Relaxed structures: P-62m TaN(10-11) on Immm Na2PtO2(011)

3 cells of TaN(10-11) on 5 of Na2PtO2(011), with [1-10-1] along [51-1]; the film is strained by +0.7% and −2.9% in the plane and +0.8% along its normal. The learned potential PET-MAD placed the film on the substrate, for up to three pairs of terminations. DFT then relaxed up to 6 Å on each side of the interface, with the rest of the substrate held and the rest of the film rigid, and the same atoms of each slab alone.

The interface (45 N, 50 Na, 50 O, 25 Pt and 45 Ta atoms), relaxed in r2SCAN+rVV10:
215
Lattice="-7.8398 -5.1972 0 7.8398 -5.1972 0 0 0 46.08" pbc="T T F"
Na -6.272 -5.184 7.046
Na -3.136 -5.184 7.046
Na 0 -5.184 7.046
Na 3.136 -5.184 7.046
Na 6.272 -5.184 7.046
O -0.002 -8.884 7.667
O -4.705 -3.687 7.667
O -1.57 -3.687 7.667
O 1.566 -3.686 7.667
O 4.702 -3.686 7.667
Pt -1.571 -7.713 8.271
Pt 1.565 -7.713 8.271
Pt -3.139 -2.516 8.271
Pt -0.003 -2.516 8.271
Pt 3.133 -2.516 8.271
O -3.14 -6.527 8.857
O -0.004 -6.527 8.857
O 3.132 -6.527 8.857
O -1.572 -1.329 8.857
O 1.564 -1.329 8.857
Na -0.007 -10.159 9.619
Na -4.711 -4.961 9.619
Na -1.575 -4.961 9.619
Na 1.561 -4.961 9.619
Na 4.697 -4.961 9.619
Na -3.138 -7.19 11.043
Na -0.002 -7.19 11.043
Na 3.134 -7.19 11.043
Na -1.569 -1.993 11.043
Na 1.566 -1.993 11.043
O -4.704 -5.64 11.786
O -1.568 -5.64 11.786
O 1.568 -5.64 11.786
O 4.704 -5.64 11.786
O 0 -0.443 11.786
Pt -6.272 -4.449 12.364
Pt -3.136 -4.449 12.364
Pt 0 -4.449 12.364
Pt 3.136 -4.449 12.364
Pt 6.272 -4.449 12.364
O 0 -8.454 12.942
O -4.704 -3.257 12.942
O -1.568 -3.257 12.942
O 1.568 -3.257 12.942
O 4.704 -3.257 12.942
Na -4.704 -6.92 13.687
Na -1.568 -6.92 13.687
Na 1.568 -6.92 13.687
Na 4.704 -6.92 13.687
Na 0 -1.723 13.687
Na 0 -9.156 15.124
Na -4.704 -3.959 15.124
Na -1.568 -3.959 15.124
Na 1.568 -3.959 15.124
Na 4.704 -3.959 15.124
O -1.568 -7.622 15.869
O 1.568 -7.622 15.869
O -3.136 -2.425 15.869
O 0 -2.425 15.869
O 3.136 -2.425 15.869
Pt -3.136 -6.431 16.447
Pt 0 -6.43 16.447
Pt 3.136 -6.43 16.447
Pt -1.568 -1.233 16.447
Pt 1.568 -1.233 16.447
O -4.704 -5.239 17.026
O -1.568 -5.239 17.026
O 1.568 -5.239 17.026
O 4.704 -5.239 17.026
O 0 -0.042 17.026
Na -1.568 -8.902 17.77
Na 1.568 -8.902 17.77
Na -3.136 -3.705 17.77
Na 0 -3.705 17.77
Na 3.136 -3.705 17.77
Na -4.704 -5.941 19.207
Na -1.568 -5.941 19.207
Na 1.568 -5.941 19.207
Na 4.704 -5.941 19.207
Na 0 -0.744 19.207
O -6.272 -4.407 19.952
O -3.136 -4.407 19.952
O 0 -4.407 19.952
O 3.136 -4.407 19.952
O 6.272 -4.407 19.952
Pt 0 -8.412 20.53
Pt -4.704 -3.215 20.53
Pt -1.568 -3.215 20.53
Pt 1.568 -3.215 20.53
Pt 4.704 -3.215 20.53
O -4.702 -7.224 21.111
O -1.571 -7.229 21.112
O 1.57 -7.226 21.094
O 4.701 -7.229 21.099
O 0.002 -2.033 21.111
Na 0.006 -5.667 21.798
Na 6.261 -5.665 21.797
Na -6.279 -5.695 21.883
Na -3.13 -5.685 21.906
Na 3.135 -5.696 21.912
Na 1.524 -7.993 23.228
Na -3.093 -2.795 23.25
Na 3.171 -2.793 23.248
Na -1.587 -7.949 23.299
Na -0.028 -2.76 23.293
O 0.008 -6.317 23.884
O -1.595 -1.123 23.881
O 3.128 -6.519 24.067
O -3.19 -6.385 24.13
O 1.632 -1.155 24.079
Pt -1.548 -5.253 24.732
Pt 4.687 -5.284 24.684
Pt -0.039 -0.077 24.74
Pt 1.564 -5.33 24.75
Pt -4.705 -5.351 25.017
O -1.607 -9.258 25.195
O 0.006 -4.069 25.222
Na 3.11 -7.887 25.738
Na 1.642 -2.682 25.67
Na 0.032 -7.697 25.83
O 3.131 -4.427 25.821
Na -3.188 -7.774 25.912
O -6.43 -4.386 25.893
O -2.984 -4.409 25.983
Na -1.614 -2.403 25.955
N -1.094 -6.699 27.5
N 4.193 -6.734 27.499
N 1.613 -1.563 27.563
Ta -7.144 -5.019 27.876
Ta -2.132 -5.04 27.865
Ta 3.195 -5.033 27.859
N -1.472 -3.028 28.325
N 3.816 -3.032 28.349
N 1.153 -8.188 28.354
Ta -2.038 -8.11 28.51
Ta 3.148 -8.077 28.519
Ta 0.526 -2.905 28.488
Ta 5.812 -6.257 28.733
Ta 0.568 -6.237 28.724
Ta -4.623 -6.275 28.752
N -0.968 -9.638 29.281
N -3.624 -4.415 29.311
N 1.622 -4.414 29.283
N -6.226 -5.221 29.83
N -0.994 -5.206 29.823
N 4.236 -5.218 29.825
Ta 0.575 -8.658 30.385
Ta -2.036 -3.462 30.38
Ta 3.201 -3.47 30.383
N -4.078 -6.653 30.821
Ta -2.037 -6.64 30.819
N 1.136 -6.645 30.807
Ta 3.177 -6.638 30.821
N -1.475 -1.456 30.812
Ta 0.561 -1.45 30.821
Ta -4.649 -4.665 31.202
Ta 0.578 -4.659 31.192
Ta 5.809 -4.664 31.194
N -0.994 -8.085 31.782
N -3.611 -2.889 31.78
N 1.62 -2.889 31.778
N 1.616 -8.885 32.295
N -0.997 -3.688 32.294
N 4.232 -3.691 32.296
Ta -4.644 -7.112 32.852
Ta 0.583 -7.109 32.85
Ta -2.032 -1.914 32.851
Ta -7.273 -5.114 33.264
N -4.082 -5.114 33.262
Ta -2.047 -5.114 33.264
N 1.144 -5.114 33.262
Ta 3.18 -5.114 33.264
N 6.371 -5.114 33.262
Ta -2.024 -8.318 33.669
Ta -4.637 -3.121 33.669
Ta 0.589 -3.121 33.669
N -0.994 -6.537 34.226
N 4.233 -6.536 34.226
N 1.619 -1.339 34.226
N -3.606 -7.343 34.758
N 1.621 -7.343 34.758
N -0.992 -2.146 34.758
Ta -4.64 -5.567 35.324
Ta 0.586 -5.567 35.324
Ta 5.813 -5.567 35.324
N -1.467 -8.777 35.732
Ta 0.558 -8.748 35.736
N -4.08 -3.58 35.732
Ta -2.056 -3.55 35.736
N 1.147 -3.58 35.732
Ta 3.171 -3.55 35.736
Ta -2.03 -6.783 36.123
Ta 3.197 -6.783 36.123
Ta 0.583 -1.586 36.123
N -6.227 -5.005 36.669
N -1 -5.005 36.669
N 4.226 -5.005 36.669
N -3.626 -5.829 37.221
N 1.601 -5.829 37.221
N 6.827 -5.829 37.221
Ta -4.629 -3.943 37.806
Ta 0.597 -3.943 37.806
Ta 5.824 -3.943 37.806
Ta 0.559 -7.311 38.173
Ta -2.054 -2.114 38.173
Ta 3.173 -2.114 38.173
N -1.437 -7.184 38.278
N 3.789 -7.184 38.278
N 1.176 -1.987 38.278
Ta -7.216 -5.185 38.455
Ta -1.989 -5.185 38.455
Ta 3.237 -5.185 38.455
N 1.558 -8.752 39.064
N -1.055 -3.554 39.064
N 4.171 -3.554 39.064

The strained slab of P-62m TaN(10-11) alone (45 N and 45 Ta atoms), relaxed in r2SCAN+rVV10:
90
Lattice="-7.8398 -5.1972 0 7.8398 -5.1972 0 0 0 25.6" pbc="T T F"
N -1.041 -6.67 7.017
N 4.186 -6.67 7.017
N 1.573 -1.473 7.017
Ta -7.213 -5.048 7.582
Ta -1.987 -5.048 7.581
Ta 3.24 -5.048 7.582
N 1.182 -8.219 7.853
Ta -2.033 -8.116 7.917
Ta 3.194 -8.116 7.917
N -1.431 -3.022 7.853
N 3.795 -3.022 7.853
Ta 0.58 -2.919 7.917
Ta -4.617 -6.252 8.236
Ta 0.61 -6.252 8.236
Ta 5.836 -6.252 8.236
N -0.996 -9.593 8.876
N -3.61 -4.395 8.876
N 1.617 -4.395 8.876
N -6.218 -5.219 9.388
N -0.991 -5.219 9.388
N 4.236 -5.219 9.388
Ta 0.586 -8.633 9.932
Ta -2.028 -3.436 9.932
Ta 3.199 -3.436 9.932
N -4.084 -6.638 10.338
Ta -2.049 -6.647 10.345
N 1.142 -6.638 10.338
Ta 3.177 -6.647 10.345
N -1.471 -1.441 10.338
Ta 0.564 -1.45 10.345
Ta -4.642 -4.655 10.739
Ta 0.585 -4.655 10.739
Ta 5.811 -4.655 10.739
N -0.996 -8.079 11.315
N -3.609 -2.882 11.315
N 1.618 -2.882 11.315
N 1.619 -8.875 11.836
N -0.994 -3.678 11.836
N 4.232 -3.678 11.836
Ta -4.643 -7.102 12.39
Ta 0.583 -7.102 12.39
Ta -2.03 -1.905 12.39
Ta -7.273 -5.107 12.801
N -4.082 -5.107 12.799
Ta -2.046 -5.107 12.801
N 1.145 -5.107 12.799
Ta 3.18 -5.107 12.801
N 6.371 -5.107 12.799
Ta -2.024 -8.311 13.206
Ta -4.637 -3.114 13.206
Ta 0.59 -3.114 13.206
N -0.993 -6.53 13.763
N 4.233 -6.53 13.763
N 1.62 -1.332 13.763
N -3.605 -7.337 14.295
N 1.621 -7.336 14.295
N -0.992 -2.139 14.295
Ta -4.64 -5.561 14.861
Ta 0.587 -5.56 14.861
Ta 5.813 -5.56 14.861
N -1.466 -8.77 15.269
Ta 0.558 -8.741 15.273
N -4.08 -3.573 15.269
N 1.147 -3.573 15.269
Ta -2.055 -3.544 15.273
Ta 3.171 -3.544 15.273
Ta -2.029 -6.776 15.66
Ta 3.197 -6.776 15.66
Ta 0.584 -1.579 15.66
N -6.226 -4.998 16.206
N -1 -4.998 16.206
N 4.227 -4.998 16.206
N -3.625 -5.822 16.758
N 1.601 -5.822 16.758
N 6.828 -5.822 16.758
Ta -4.629 -3.936 17.343
Ta 0.598 -3.936 17.343
Ta 5.824 -3.936 17.343
Ta 0.56 -7.304 17.71
Ta -2.053 -2.107 17.71
Ta 3.173 -2.107 17.71
N -1.437 -7.177 17.814
N 3.79 -7.177 17.814
N 1.176 -1.98 17.814
Ta -7.215 -5.178 17.992
Ta -1.989 -5.178 17.992
Ta 3.238 -5.178 17.992
N 1.559 -8.745 18.601
N -1.055 -3.548 18.601
N 4.172 -3.548 18.601
